Relaxed point defects in BeGeAsP (Cc)

Each is one defect in a periodic cell, named by the atoms that it adds and removes. Nearby atoms may have rearranged, and its site needn't be the most stable one. Unless it was free, the lattice is the bulk crystal's, which may come from another functional.

S in place of one P atom (As32Be32Ge32P31S, charge +1), relaxed in r2SCAN:
128
Lattice="-14.9692 0 0.001 0 -14.9707 0 -7.4749 -7.4854 10.6111" pbc="T T T"
Be -14.956 -13.974 0.003
Be -7.475 -13.965 0.004
Ge -7.385 -10.335 0
Be -11.203 -10.219 0.008
Be -3.738 -10.209 0
Ge -11.124 -6.587 0.002
Ge -3.646 -6.588 0
Be -7.474 -6.478 0.003
Ge -7.385 -2.852 0.003
Be -11.214 -2.736 0.001
Be -3.736 -2.739 0
As -15.014 -15.798 1.33
As -7.535 -15.8 1.318
P -7.34 -12.256 1.336
S -14.852 -12.213 1.335
As -11.275 -12.06 1.31
As -3.799 -12.058 1.297
P -11.066 -8.512 1.335
P -3.593 -8.512 1.334
As -15.016 -8.306 1.337
As -7.534 -8.315 1.316
P -14.817 -4.766 1.339
P -7.331 -4.773 1.338
As -11.276 -4.569 1.32
As -3.791 -4.571 1.319
P -11.07 -1.031 1.337
P -3.59 -1.034 1.337
Be -16.828 -15.985 2.65
Be -9.34 -15.971 2.656
Ge -12.988 -15.88 2.658
Ge -5.514 -15.874 2.652
Be -13.07 -12.223 2.658
Be -5.61 -12.225 2.661
Ge -16.826 -12.143 2.72
Ge -9.257 -12.131 2.666
Be -9.338 -8.479 2.656
Be -1.87 -8.484 2.652
Ge -12.979 -8.385 2.658
Ge -5.514 -8.383 2.653
Ge -16.74 -4.652 2.655
Be -13.084 -4.741 2.653
Be -5.601 -4.74 2.654
Ge -9.252 -4.646 2.655
P -16.682 -17.697 3.981
P -9.198 -17.69 3.98
As -16.878 -14.178 3.994
As -9.409 -14.151 3.981
P -12.952 -13.944 3.972
P -5.459 -13.947 3.979
As -13.152 -10.402 3.978
As -5.663 -10.402 3.977
P -16.68 -10.196 3.987
P -9.196 -10.2 3.98
As -16.89 -6.668 3.981
As -9.408 -6.661 3.981
P -12.942 -6.46 3.981
P -5.455 -6.459 3.979
As -13.148 -2.924 3.982
As -5.665 -2.919 3.978
Ge -18.607 -17.826 5.301
Ge -11.119 -17.822 5.304
Be -14.953 -17.712 5.306
Be -7.469 -17.707 5.304
Ge -14.854 -14.08 5.324
Ge -7.382 -14.074 5.305
Be -11.213 -13.959 5.303
Be -3.739 -13.962 5.31
Ge -18.617 -10.334 5.319
Ge -11.116 -10.341 5.304
Be -14.949 -10.225 5.313
Be -7.467 -10.22 5.307
Ge -14.865 -6.598 5.307
Ge -7.379 -6.596 5.3
Be -18.697 -6.48 5.305
Be -11.211 -6.481 5.307
As -15.013 -19.547 6.623
As -7.531 -19.545 6.617
P -14.81 -16.008 6.645
P -7.322 -15.999 6.638
As -18.748 -15.806 6.624
As -11.275 -15.801 6.622
P -18.554 -12.259 6.645
P -11.07 -12.258 6.642
As -15.011 -12.056 6.629
As -7.53 -12.054 6.622
P -14.811 -8.518 6.643
P -7.324 -8.513 6.643
As -18.756 -8.308 6.629
As -11.27 -8.316 6.623
P -18.55 -4.773 6.642
P -11.07 -4.773 6.641
Ge -20.477 -19.622 7.947
Ge -9.246 -15.857 7.949
Be -16.82 -19.714 7.961
Be -9.336 -19.719 7.95
Ge -12.991 -19.619 7.959
Be -20.564 -15.955 7.958
Be -13.079 -15.968 7.963
Ge -16.729 -15.871 7.968
Be -16.822 -12.225 7.962
Be -9.337 -12.225 7.958
Ge -20.479 -12.124 7.96
Ge -12.988 -12.131 7.965
Be -20.57 -8.48 7.967
Be -13.078 -8.486 7.96
Ge -16.732 -8.392 7.963
Ge -9.243 -8.391 7.961
P -16.676 -21.432 9.286
P -9.196 -21.426 9.29
As -16.883 -17.893 9.283
As -9.421 -17.893 9.268
P -20.399 -17.695 9.279
P -12.938 -17.692 9.283
As -20.625 -14.142 9.286
As -13.146 -14.149 9.285
P -16.677 -13.942 9.288
P -9.196 -13.943 9.288
As -16.885 -10.407 9.286
As -9.405 -10.406 9.286
P -20.421 -10.199 9.289
P -12.939 -10.203 9.286
As -20.629 -6.65 9.295
As -13.149 -6.664 9.283
Ge -22.347 -17.732 10.54
Ge -18.596 -21.567 10.611
Ge -11.123 -21.577 10.606
Be -22.432 -13.953 10.606
Ge -22.347 -10.33 10.607

S in place of one P atom (As12Be12Ge12P11S, charge +1), relaxed in HSE06:
48
Lattice="3.7375 -7.4854 -5.3055 3.7471 -7.4854 5.305 -7.4846 -7.4854 0.0005" pbc="T T T"
S -3.628 -12.211 -3.982
As -0.056 -12.058 -3.991
P 0.153 -8.515 -3.982
As 3.688 -8.306 -3.977
Ge -1.765 -15.871 -2.657
Be -1.853 -12.234 -2.66
Be 1.878 -8.509 -2.662
Ge 1.968 -12.132 -2.647
Ge -1.758 -8.383 -2.645
Ge 1.885 -4.65 -2.59
As -1.939 -17.904 -1.349
As 1.819 -14.151 -1.336
P -1.723 -13.942 -1.336
As -1.923 -10.404 -1.34
P -5.444 -10.189 -1.318
P 2.028 -10.204 -1.326
As 1.839 -6.689 -1.331
P -1.709 -6.455 -1.327
Ge 0.101 -17.732 -0.065
Be 0.017 -21.456 0.007
Be 3.766 -17.723 0.007
Ge -3.623 -14.073 0.01
Ge 3.848 -14.088 -0.012
Be 0.008 -13.97 -0.012
Ge 0.111 -10.333 -0.007
Be -3.72 -10.237 0.007
Be 3.751 -10.227 0
Ge -3.625 -6.592 -0.006
Be 0.007 -6.489 0.002
Ge 0.102 -2.842 -0.005
As -0.054 -15.785 1.345
P 0.158 -12.256 1.321
As -3.795 -12.051 1.321
As 3.683 -12.058 1.299
P -3.581 -8.513 1.324
P 3.901 -8.515 1.326
As -0.051 -8.312 1.323
P 0.152 -4.764 1.323
Ge -1.768 -12.138 2.647
Be 1.885 -4.763 2.641
Be -1.87 -15.975 2.658
Be 1.883 -12.236 2.653
Be -1.859 -8.493 2.652
Ge 1.979 -8.386 2.654
As -1.915 -14.141 3.984
As 1.829 -10.405 3.965
P -1.689 -10.213 3.981
P 2.033 -6.454 3.985

S in place of one P atom (As12Be12Ge12P11S, atomic moments summing to 0.5 μB), relaxed in HSE06:
48
Lattice="3.7375 -7.4854 -5.3055 3.7471 -7.4854 5.305 -7.4846 -7.4854 0.0005" pbc="T T T"
As -0.093 -12.048 -3.99
P 0.146 -8.515 -3.985
As 3.681 -8.329 -3.987
S -3.658 -12.411 -3.848
Ge -1.77 -15.872 -2.663
Ge 1.956 -12.118 -2.661
Be 1.875 -8.514 -2.66
Ge -1.789 -8.372 -2.668
Be -1.885 -12.286 -2.631
Ge 1.91 -4.718 -2.572
As -1.9 -17.872 -1.354
As 1.817 -14.141 -1.355
As -1.928 -10.405 -1.357
P -1.708 -13.961 -1.306
P -5.443 -10.215 -1.336
P 2.029 -10.205 -1.319
As 1.811 -6.722 -1.287
P -1.719 -6.452 -1.328
Be 0.001 -21.494 0.034
Ge 0.166 -17.724 -0.045
Be 3.757 -17.714 -0.016
Ge -3.626 -14.077 0.021
Ge 3.841 -14.081 -0.012
Be 0.026 -13.933 -0.005
Ge 0.1 -10.316 -0.007
Be -3.722 -10.239 -0.004
Be 3.777 -10.226 -0.013
Ge -3.642 -6.58 -0.009
Be -0.001 -6.48 0.003
Ge 0.112 -2.86 -0.004
As -0.066 -15.717 1.315
P 0.162 -12.233 1.316
As 3.704 -12.056 1.304
As -3.794 -12.047 1.326
P -3.588 -8.506 1.306
P 3.906 -8.519 1.332
As -0.047 -8.287 1.305
P 0.153 -4.775 1.322
Be 1.89 -12.231 2.643
Be -1.848 -8.471 2.609
Be -1.854 -15.967 2.653
Ge -1.76 -12.101 2.652
Ge 1.979 -8.378 2.652
Be 1.884 -4.742 2.655
P -1.65 -10.144 3.913
As -1.933 -14.123 3.982
As 1.835 -10.405 3.963
P 2.032 -6.448 3.991

S in place of one P atom (As12Be12Ge12P11S, charge -1), relaxed in HSE06:
48
Lattice="3.7375 -7.4854 -5.3055 3.7471 -7.4854 5.305 -7.4846 -7.4854 0.0005" pbc="T T T"
As 0.011 -12.041 -3.976
P 0.157 -8.496 -3.975
As 3.648 -8.237 -3.936
Be -1.794 -12.223 -2.69
Ge -1.768 -8.373 -2.652
Ge 2.09 -4.642 -2.727
Ge -1.786 -15.868 -2.64
Ge 2.008 -12.126 -2.634
Be 1.85 -8.45 -2.596
As -1.921 -17.904 -1.303
As 1.835 -14.154 -1.333
P -1.756 -13.928 -1.331
P 5.767 -13.925 -1.295
As -1.951 -10.403 -1.35
P -5.533 -10.223 -1.286
P 2.028 -10.192 -1.317
As 1.727 -6.636 -1.294
P -1.73 -6.459 -1.301
Be 0.101 -21.482 -0.077
Ge 0.21 -17.784 -0.116
Be 3.766 -17.697 -0.003
Ge -3.709 -14.08 -0.021
Be -0.006 -13.998 -0.019
Ge 0.096 -10.339 -0.003
Be 3.723 -10.261 0.049
Be -3.786 -10.227 -0.009
Ge -3.656 -6.594 -0.002
Be -0.003 -6.481 0.044
Ge 0.098 -2.788 0.043
Ge 3.833 -14.016 0.053
S 0.759 -19.73 0.877
As -0.047 -15.853 1.306
P 0.129 -12.278 1.318
As -3.812 -12.053 1.311
P -3.598 -8.515 1.33
P 3.891 -8.508 1.327
As -0.059 -8.309 1.323
P 0.169 -4.742 1.345
As 3.629 -12.03 1.413
Be -1.851 -16.069 2.631
Ge -1.781 -12.144 2.629
Be -1.847 -8.468 2.619
Be 1.823 -12.247 2.663
Ge 1.972 -8.373 2.668
Be 1.896 -4.747 2.66
As -1.87 -14.229 3.874
P -1.637 -10.17 3.894
As 1.831 -10.392 3.986

Cr in place of one Be atom (As12Be11CrGe12P12, charge +4, atomic moments summing to 1.9 μB), relaxed in r2SCAN:
48
Lattice="3.7375 -7.4854 -5.3055 3.7471 -7.4854 5.305 -7.4846 -7.4854 0.0005" pbc="T T T"
As -0.037 -12.043 -3.979
P 0.138 -8.536 -3.972
P -3.621 -12.145 -3.903
As 3.677 -8.41 -3.9
Ge -1.741 -15.846 -2.622
Be -1.863 -12.216 -2.623
Ge 1.955 -12.123 -2.634
Be 1.787 -8.518 -2.617
Ge -1.782 -8.375 -2.645
Ge 1.891 -4.637 -2.607
As -1.916 -17.894 -1.356
As 1.853 -14.174 -1.354
P -1.696 -13.922 -1.326
As -1.922 -10.406 -1.332
P -5.452 -10.196 -1.311
P 2.035 -10.211 -1.318
As 1.826 -6.694 -1.326
P -1.684 -6.455 -1.34
Cr 0.07 -21.457 0
Ge 0.087 -17.762 -0.03
Be 3.738 -17.702 -0.003
Ge -3.658 -14.07 0.009
Ge 3.803 -14.083 0.048
Be -0.023 -13.951 0.006
Ge 0.088 -10.329 0
Be -3.76 -10.214 -0.001
Be 3.726 -10.224 -0.008
Ge -3.581 -6.58 0.033
Be -0.034 -6.467 0.008
Ge 0.078 -2.885 -0.034
As -0.042 -15.765 1.326
P 0.18 -12.256 1.306
As -3.778 -12.042 1.3
As 3.681 -12.047 1.311
P -3.566 -8.526 1.313
P 3.917 -8.533 1.299
As -0.033 -8.302 1.3
P 0.173 -4.784 1.323
Be -1.891 -16.044 2.611
Be 1.862 -12.244 2.639
Ge -1.76 -12.075 2.609
Ge 1.967 -8.432 2.621
Be 1.863 -4.717 2.636
Be -1.9 -8.508 2.66
As -1.766 -14.157 3.869
P 1.966 -6.482 3.922
As 1.815 -10.44 3.958
P -1.69 -10.2 3.98

Cr in place of one Be atom (As12Be11CrGe12P12, charge +2, atomic moments summing to 1.9 μB), relaxed in r2SCAN:
48
Lattice="3.7375 -7.4854 -5.3055 3.7471 -7.4854 5.305 -7.4846 -7.4854 0.0005" pbc="T T T"
As -0.045 -12.048 -3.978
P 0.135 -8.525 -3.984
P -3.613 -12.152 -3.925
As 3.673 -8.44 -3.914
Ge -1.732 -15.846 -2.631
Be -1.828 -12.235 -2.634
Ge 1.972 -12.122 -2.646
Be 1.797 -8.494 -2.624
Ge -1.783 -8.384 -2.648
Ge 1.905 -4.648 -2.626
As -1.938 -17.884 -1.348
As 1.816 -14.147 -1.337
P -1.726 -13.928 -1.312
As -1.928 -10.4 -1.339
P -5.458 -10.202 -1.315
P 2.027 -10.203 -1.32
As 1.82 -6.672 -1.33
P -1.681 -6.459 -1.336
Cr 0.074 -21.478 0.005
Ge 0.085 -17.759 -0.036
Be 3.748 -17.725 0.005
Ge -3.644 -14.071 0.001
Ge 3.792 -14.073 0.04
Be -0.002 -13.955 -0.002
Ge 0.096 -10.32 -0.01
Be -3.737 -10.232 -0.004
Be 3.743 -10.221 -0.007
Ge -3.568 -6.586 0.029
Be 0.015 -6.5 0.001
Ge 0.088 -2.915 -0.036
As -0.06 -15.765 1.333
P 0.16 -12.248 1.313
As -3.806 -12.047 1.306
As 3.67 -12.039 1.316
P -3.573 -8.523 1.322
P 3.897 -8.512 1.311
As -0.064 -8.315 1.318
P 0.154 -4.804 1.337
Be -1.882 -16.042 2.62
Be 1.861 -12.25 2.649
Ge -1.778 -12.057 2.607
Ge 1.969 -8.429 2.617
Be 1.891 -4.714 2.631
Be -1.858 -8.492 2.655
As -1.768 -14.137 3.874
P 1.961 -6.474 3.943
As 1.809 -10.422 3.959
P -1.705 -10.188 3.995

Cr in place of one Be atom (As12Be11CrGe12P12, atomic moments summing to 3.1 μB), relaxed in r2SCAN:
48
Lattice="3.7375 -7.4854 -5.3055 3.7471 -7.4854 5.305 -7.4846 -7.4854 0.0005" pbc="T T T"
As -0.058 -12.056 -3.986
P 0.137 -8.519 -3.989
As 3.675 -8.368 -3.92
P -3.576 -12.126 -3.821
Ge 1.965 -12.127 -2.657
Ge -1.773 -8.382 -2.652
Ge -1.752 -15.868 -2.639
Be -1.823 -12.214 -2.6
Be 1.833 -8.482 -2.64
Ge 1.936 -4.608 -2.618
As -1.915 -17.9 -1.33
As 1.763 -14.153 -1.349
P -1.727 -13.941 -1.309
As -1.911 -10.394 -1.322
P -5.48 -10.18 -1.294
P 2.021 -10.199 -1.325
As 1.817 -6.654 -1.333
P -1.665 -6.456 -1.329
Cr 0.011 -21.377 -0.039
Ge 0.114 -17.804 0.004
Be 3.752 -17.727 -0.004
Ge -3.647 -14.076 0.001
Ge 3.77 -14.084 -0.008
Be -0.008 -13.965 -0.001
Ge 0.098 -10.323 0
Be -3.736 -10.239 0.005
Be 3.751 -10.229 -0.007
Ge -3.576 -6.59 -0.007
Be 0.031 -6.496 0.003
Ge 0.081 -2.845 -0.001
As -0.041 -15.787 1.303
P 0.171 -12.253 1.312
As -3.797 -12.06 1.327
As 3.687 -12.052 1.305
P -3.578 -8.519 1.321
P 3.893 -8.516 1.322
As -0.073 -8.321 1.304
P 0.148 -4.774 1.317
Be -1.838 -16.031 2.608
Be 1.894 -12.244 2.646
Ge -1.75 -12.127 2.632
Ge 1.939 -8.415 2.611
Be 1.863 -4.739 2.631
Be -1.864 -8.514 2.653
As -1.757 -14.205 3.881
P 1.869 -6.502 3.9
As 1.814 -10.412 3.957
P -1.709 -10.222 3.984

Cr in place of one Be atom (As12Be11CrGe12P12, charge -2, atomic moments summing to 3.2 μB), relaxed in r2SCAN:
48
Lattice="3.7375 -7.4854 -5.3055 3.7471 -7.4854 5.305 -7.4846 -7.4854 0.0005" pbc="T T T"
As -0.075 -12.046 -3.995
P 0.156 -8.533 -3.989
As 3.66 -8.377 -3.883
P -3.568 -12.141 -3.833
Ge 1.955 -12.148 -2.659
Ge -1.77 -8.371 -2.661
Ge -1.774 -15.896 -2.62
Be -1.833 -12.22 -2.605
Be 1.846 -8.523 -2.623
Ge 1.956 -4.607 -2.604
As -1.908 -17.929 -1.321
As 1.768 -14.174 -1.348
P -1.718 -13.938 -1.306
As -1.916 -10.396 -1.333
P 2.015 -10.212 -1.317
P -5.483 -10.148 -1.288
As 1.812 -6.68 -1.341
P -1.66 -6.44 -1.334
Cr 0.013 -21.393 -0.021
Ge 0.121 -17.822 0.027
Be 3.748 -17.724 -0.01
Ge -3.646 -14.072 0.007
Ge 3.811 -14.075 -0.012
Be -0.002 -13.952 -0.001
Ge 0.1 -10.329 0.006
Be -3.737 -10.228 -0.005
Be 3.753 -10.239 -0.011
Ge -3.606 -6.598 -0.024
Be 0.03 -6.505 -0.002
Ge 0.079 -2.838 0.028
As -0.047 -15.763 1.292
P 0.18 -12.243 1.304
As -3.8 -12.037 1.318
As 3.693 -12.039 1.314
P -3.59 -8.528 1.324
P 3.895 -8.529 1.314
As -0.075 -8.315 1.305
P 0.142 -4.794 1.298
Be -1.838 -16.022 2.602
Be 1.905 -12.233 2.639
Ge -1.746 -12.132 2.64
Be -1.873 -8.517 2.648
Ge 1.947 -8.384 2.634
Be 1.85 -4.734 2.608
As -1.809 -14.207 3.86
P 1.913 -6.434 3.887
As 1.816 -10.407 3.955
P -1.709 -10.206 3.983

Cr in place of one Be atom (As12Be11CrGe12P12, charge -1, atomic moments summing to 3.6 μB), relaxed in r2SCAN:
48
Lattice="3.7375 -7.4854 -5.3055 3.7471 -7.4854 5.305 -7.4846 -7.4854 0.0005" pbc="T T T"
As -0.061 -12.067 -3.992
P 0.149 -8.52 -3.991
As 3.664 -8.398 -3.894
P -3.56 -12.101 -3.832
Ge 1.966 -12.137 -2.663
Ge -1.773 -8.377 -2.666
Ge -1.779 -15.895 -2.637
Be -1.828 -12.218 -2.603
Be 1.848 -8.52 -2.625
Ge 1.964 -4.605 -2.626
As -1.9 -17.913 -1.318
As 1.763 -14.158 -1.346
P -1.729 -13.951 -1.314
As -1.914 -10.392 -1.328
P -5.494 -10.177 -1.288
P 2.015 -10.217 -1.314
As 1.82 -6.661 -1.344
P -1.667 -6.456 -1.333
Cr -0.002 -21.377 -0.007
Ge 0.119 -17.806 0.02
Be 3.754 -17.729 -0.008
Ge -3.648 -14.077 0
Ge 3.798 -14.082 -0.022
Be -0.012 -13.951 -0.002
Ge 0.099 -10.323 0
Be -3.74 -10.236 -0.001
Be 3.758 -10.242 -0.004
Ge -3.6 -6.599 -0.029
Be 0.033 -6.51 -0.004
Ge 0.076 -2.848 0.026
As -0.047 -15.764 1.299
P 0.17 -12.236 1.303
As -3.791 -12.056 1.325
As 3.695 -12.06 1.317
P -3.592 -8.517 1.323
P 3.893 -8.519 1.324
As -0.069 -8.324 1.308
P 0.145 -4.792 1.301
Be -1.838 -16.016 2.618
Be 1.896 -12.236 2.643
Ge -1.741 -12.134 2.635
Ge 1.944 -8.382 2.629
Be 1.853 -4.735 2.616
Be -1.87 -8.517 2.65
As -1.792 -14.181 3.876
P 1.891 -6.449 3.888
As 1.823 -10.396 3.956
P -1.711 -10.222 3.982

Cr in place of one Be atom (As12Be11CrGe12P12, charge +1, atomic moments summing to 2.6 μB), relaxed in r2SCAN:
48
Lattice="3.7375 -7.4854 -5.3055 3.7471 -7.4854 5.305 -7.4846 -7.4854 0.0005" pbc="T T T"
As -0.045 -12.043 -3.974
P 0.141 -8.524 -3.984
As 3.692 -8.39 -3.942
P -3.506 -12.116 -3.832
Ge 1.979 -12.124 -2.657
Ge -1.745 -15.864 -2.63
Be -1.782 -12.204 -2.571
Be 1.832 -8.49 -2.641
Ge -1.775 -8.384 -2.647
Ge 1.957 -4.636 -2.628
As -1.915 -17.907 -1.336
As 1.793 -14.146 -1.344
P -1.722 -13.944 -1.302
As -1.908 -10.389 -1.315
P -5.462 -10.193 -1.312
P 2.033 -10.204 -1.324
As 1.817 -6.666 -1.335
P -1.702 -6.461 -1.327
Cr -0.07 -21.367 0.006
Ge 0.106 -17.773 0.002
Be 3.752 -17.726 -0.002
Ge -3.647 -14.075 0.001
Ge 3.793 -14.094 0
Be -0.002 -13.964 0.009
Ge 0.102 -10.323 -0.006
Be -3.733 -10.23 0.002
Be 3.759 -10.237 -0.013
Ge -3.607 -6.581 0.02
Be 0.011 -6.496 -0.005
Ge 0.083 -2.875 -0.034
As -0.06 -15.764 1.341
P 0.165 -12.25 1.318
As -3.798 -12.051 1.311
As 3.704 -12.061 1.304
P -3.582 -8.517 1.327
P 3.898 -8.523 1.307
As -0.082 -8.323 1.292
P 0.155 -4.78 1.317
Be -1.881 -16.014 2.639
Be 1.889 -12.261 2.64
Ge -1.77 -12.087 2.63
Ge 1.936 -8.469 2.567
Be 1.883 -4.736 2.618
Be -1.861 -8.498 2.651
P 1.895 -6.549 3.842
As -1.839 -14.148 3.922
As 1.807 -10.433 3.949
P -1.709 -10.192 3.993

Cr in place of one Be atom (As12Be11CrGe12P12, charge +2, atomic moments summing to 2 μB), relaxed in HSE06:
48
Lattice="3.7375 -7.4854 -5.3055 3.7471 -7.4854 5.305 -7.4846 -7.4854 0.0005" pbc="T T T"
As -0.053 -12.048 -3.98
P 0.13 -8.528 -3.988
P -3.61 -12.131 -3.9
As 3.664 -8.451 -3.895
Ge -1.737 -15.854 -2.628
Be -1.824 -12.234 -2.626
Ge 1.966 -12.126 -2.647
Be 1.788 -8.489 -2.621
Ge -1.787 -8.385 -2.649
Ge 1.898 -4.649 -2.624
As -1.939 -17.891 -1.343
As 1.811 -14.149 -1.333
P -1.727 -13.932 -1.312
As -1.929 -10.401 -1.337
P -5.465 -10.203 -1.312
P 2.024 -10.202 -1.325
As 1.818 -6.671 -1.327
P -1.672 -6.458 -1.339
Cr 0.134 -21.469 0.004
Ge 0.085 -17.763 -0.034
Be 3.746 -17.728 0.003
Ge -3.645 -14.07 0.001
Ge 3.798 -14.073 0.039
Be -0.004 -13.954 -0.002
Ge 0.097 -10.313 -0.012
Be -3.739 -10.235 -0.005
Be 3.737 -10.221 -0.01
Ge -3.559 -6.584 0.026
Be 0.018 -6.504 0.004
Ge 0.085 -2.914 -0.027
As -0.065 -15.763 1.329
P 0.163 -12.242 1.306
As -3.813 -12.046 1.307
As 3.664 -12.035 1.312
P -3.579 -8.523 1.32
P 3.886 -8.512 1.309
As -0.071 -8.314 1.322
P 0.152 -4.807 1.34
Be -1.889 -16.056 2.609
Be 1.86 -12.245 2.649
Ge -1.775 -12.05 2.598
Ge 1.962 -8.421 2.625
Be 1.888 -4.72 2.636
Be -1.863 -8.488 2.656
As -1.716 -14.144 3.826
P 1.968 -6.473 3.95
As 1.807 -10.42 3.959
P -1.707 -10.186 3.992

Cr in place of one Be atom (As12Be11CrGe12P12, charge +1, atomic moments summing to 2.7 μB), relaxed in HSE06:
48
Lattice="3.7375 -7.4854 -5.3055 3.7471 -7.4854 5.305 -7.4846 -7.4854 0.0005" pbc="T T T"
As -0.042 -12.04 -3.977
P 0.143 -8.523 -3.987
As 3.693 -8.404 -3.926
P -3.497 -12.107 -3.819
Ge 1.981 -12.125 -2.657
Ge -1.737 -15.868 -2.627
Be -1.772 -12.204 -2.569
Be 1.832 -8.487 -2.638
Ge -1.774 -8.388 -2.647
Ge 1.963 -4.634 -2.628
As -1.908 -17.908 -1.332
As 1.783 -14.145 -1.342
P -1.722 -13.945 -1.302
As -1.907 -10.392 -1.315
P -5.462 -10.191 -1.31
P 2.036 -10.203 -1.325
As 1.819 -6.663 -1.334
P -1.7 -6.462 -1.329
Cr -0.118 -21.365 0.009
Ge 0.114 -17.773 0.008
Be 3.758 -17.726 -0.004
Ge -3.645 -14.075 0.001
Ge 3.786 -14.094 -0.003
Be -0.005 -13.963 0.012
Ge 0.105 -10.329 -0.011
Be -3.73 -10.233 0.001
Be 3.764 -10.236 -0.014
Ge -3.605 -6.58 0.02
Be 0.013 -6.499 -0.007
Ge 0.086 -2.875 -0.03
As -0.062 -15.759 1.343
P 0.165 -12.25 1.321
As -3.796 -12.051 1.313
As 3.706 -12.057 1.302
P -3.578 -8.518 1.324
P 3.9 -8.523 1.308
As -0.086 -8.329 1.282
P 0.158 -4.782 1.314
Be -1.88 -16.008 2.644
Be 1.893 -12.258 2.64
Ge -1.77 -12.087 2.635
Ge 1.929 -8.478 2.556
Be 1.883 -4.731 2.613
Be -1.857 -8.494 2.651
P 1.857 -6.554 3.812
As -1.841 -14.145 3.927
As 1.811 -10.433 3.948
P -1.705 -10.189 3.993

Cr in place of one Be atom (As12Be11CrGe12P12, atomic moments summing to 3.2 μB), relaxed in HSE06:
48
Lattice="3.7375 -7.4854 -5.3055 3.7471 -7.4854 5.305 -7.4846 -7.4854 0.0005" pbc="T T T"
As -0.061 -12.057 -3.986
P 0.137 -8.522 -3.986
As 3.671 -8.36 -3.914
P -3.574 -12.111 -3.803
Ge 1.964 -12.131 -2.656
Ge -1.775 -8.387 -2.65
Ge -1.758 -15.873 -2.636
Be -1.819 -12.214 -2.592
Be 1.84 -8.485 -2.638
Ge 1.935 -4.609 -2.61
As -1.912 -17.9 -1.325
As 1.758 -14.155 -1.345
P -1.731 -13.946 -1.305
As -1.912 -10.396 -1.318
P -5.484 -10.182 -1.287
P 2.023 -10.199 -1.329
As 1.817 -6.656 -1.331
P -1.662 -6.458 -1.327
Cr 0.023 -21.363 -0.064
Ge 0.119 -17.805 0.007
Be 3.752 -17.73 -0.003
Ge -3.648 -14.076 0.005
Ge 3.765 -14.087 -0.004
Be -0.011 -13.966 0.002
Ge 0.105 -10.323 -0.008
Be -3.736 -10.242 0.009
Be 3.751 -10.233 -0.006
Ge -3.569 -6.591 -0.004
Be 0.033 -6.498 0.004
Ge 0.074 -2.835 0.006
As -0.045 -15.787 1.304
P 0.176 -12.245 1.304
As -3.796 -12.061 1.333
As 3.687 -12.051 1.309
P -3.582 -8.521 1.324
P 3.889 -8.517 1.322
As -0.078 -8.324 1.299
P 0.147 -4.768 1.313
Be -1.836 -16.036 2.605
Be 1.895 -12.244 2.648
Ge -1.738 -12.126 2.624
Ge 1.931 -8.422 2.605
Be 1.859 -4.734 2.628
Be -1.865 -8.513 2.655
As -1.725 -14.203 3.854
P 1.838 -6.503 3.876
As 1.812 -10.412 3.957
P -1.707 -10.225 3.982

Cr in place of one Be atom (As12Be11CrGe12P12, charge -1, atomic moments summing to 3.7 μB), relaxed in HSE06:
48
Lattice="3.7375 -7.4854 -5.3055 3.7471 -7.4854 5.305 -7.4846 -7.4854 0.0005" pbc="T T T"
As -0.063 -12.062 -3.994
P 0.149 -8.518 -3.991
As 3.662 -8.417 -3.878
P -3.558 -12.095 -3.822
Ge 1.965 -12.139 -2.662
Ge -1.775 -8.378 -2.666
Ge -1.777 -15.903 -2.631
Be -1.826 -12.215 -2.6
Be 1.849 -8.518 -2.621
Ge 1.964 -4.602 -2.625
As -1.895 -17.915 -1.31
As 1.761 -14.157 -1.34
P -1.733 -13.953 -1.316
As -1.912 -10.392 -1.326
P -5.494 -10.177 -1.286
P 2.015 -10.215 -1.316
As 1.825 -6.657 -1.344
P -1.665 -6.455 -1.333
Cr -0.01 -21.392 -0.01
Ge 0.127 -17.808 0.024
Be 3.754 -17.727 -0.009
Ge -3.646 -14.074 0.002
Ge 3.797 -14.08 -0.023
Be -0.015 -13.951 -0.001
Ge 0.103 -10.324 -0.004
Be -3.738 -10.238 0.001
Be 3.758 -10.238 -0.004
Ge -3.594 -6.595 -0.028
Be 0.035 -6.515 -0.007
Ge 0.076 -2.851 0.027
As -0.049 -15.765 1.294
P 0.171 -12.233 1.303
As -3.79 -12.055 1.329
As 3.697 -12.055 1.315
P -3.594 -8.516 1.322
P 3.891 -8.514 1.324
As -0.07 -8.327 1.304
P 0.141 -4.795 1.296
Be -1.835 -16.014 2.617
Be 1.898 -12.232 2.643
Ge -1.737 -12.135 2.636
Be -1.87 -8.51 2.649
Ge 1.939 -8.386 2.626
Be 1.848 -4.731 2.612
As -1.779 -14.182 3.869
P 1.868 -6.45 3.868
As 1.822 -10.396 3.957
P -1.709 -10.219 3.978

Cr in place of one Be atom (As12Be11CrGe12P12, charge +4, atomic moments summing to 2.1 μB), relaxed in HSE06:
48
Lattice="3.7375 -7.4854 -5.3055 3.7471 -7.4854 5.305 -7.4846 -7.4854 0.0005" pbc="T T T"
As -0.043 -12.041 -3.98
P 0.134 -8.536 -3.972
P -3.626 -12.122 -3.881
As 3.675 -8.424 -3.885
Ge -1.741 -15.851 -2.616
Be -1.862 -12.208 -2.617
Ge 1.948 -12.128 -2.633
Be 1.779 -8.518 -2.612
Ge -1.786 -8.379 -2.641
Ge 1.876 -4.643 -2.6
As -1.925 -17.899 -1.352
As 1.85 -14.176 -1.351
P -1.697 -13.92 -1.33
As -1.925 -10.405 -1.323
P -5.453 -10.197 -1.315
P 2.03 -10.214 -1.321
As 1.822 -6.698 -1.319
P -1.681 -6.452 -1.348
Cr 0.137 -21.444 -0.001
Ge 0.084 -17.762 -0.035
Be 3.732 -17.702 -0.002
Ge -3.658 -14.071 0.009
Ge 3.81 -14.085 0.044
Be -0.028 -13.95 0.004
Ge 0.086 -10.328 0.002
Be -3.766 -10.216 0
Be 3.718 -10.228 -0.009
Ge -3.565 -6.579 0.039
Be -0.04 -6.468 0.009
Ge 0.077 -2.888 -0.037
As -0.04 -15.764 1.32
P 0.179 -12.257 1.303
As -3.788 -12.041 1.299
As 3.673 -12.048 1.309
P -3.568 -8.529 1.313
P 3.911 -8.536 1.295
As -0.036 -8.3 1.301
P 0.17 -4.786 1.324
Be -1.891 -16.054 2.597
Be 1.858 -12.236 2.639
Ge -1.765 -12.064 2.599
Ge 1.963 -8.432 2.627
Be 1.859 -4.72 2.641
Be -1.903 -8.504 2.661
As -1.703 -14.159 3.822
P 1.984 -6.482 3.927
As 1.807 -10.439 3.963
P -1.692 -10.195 3.978
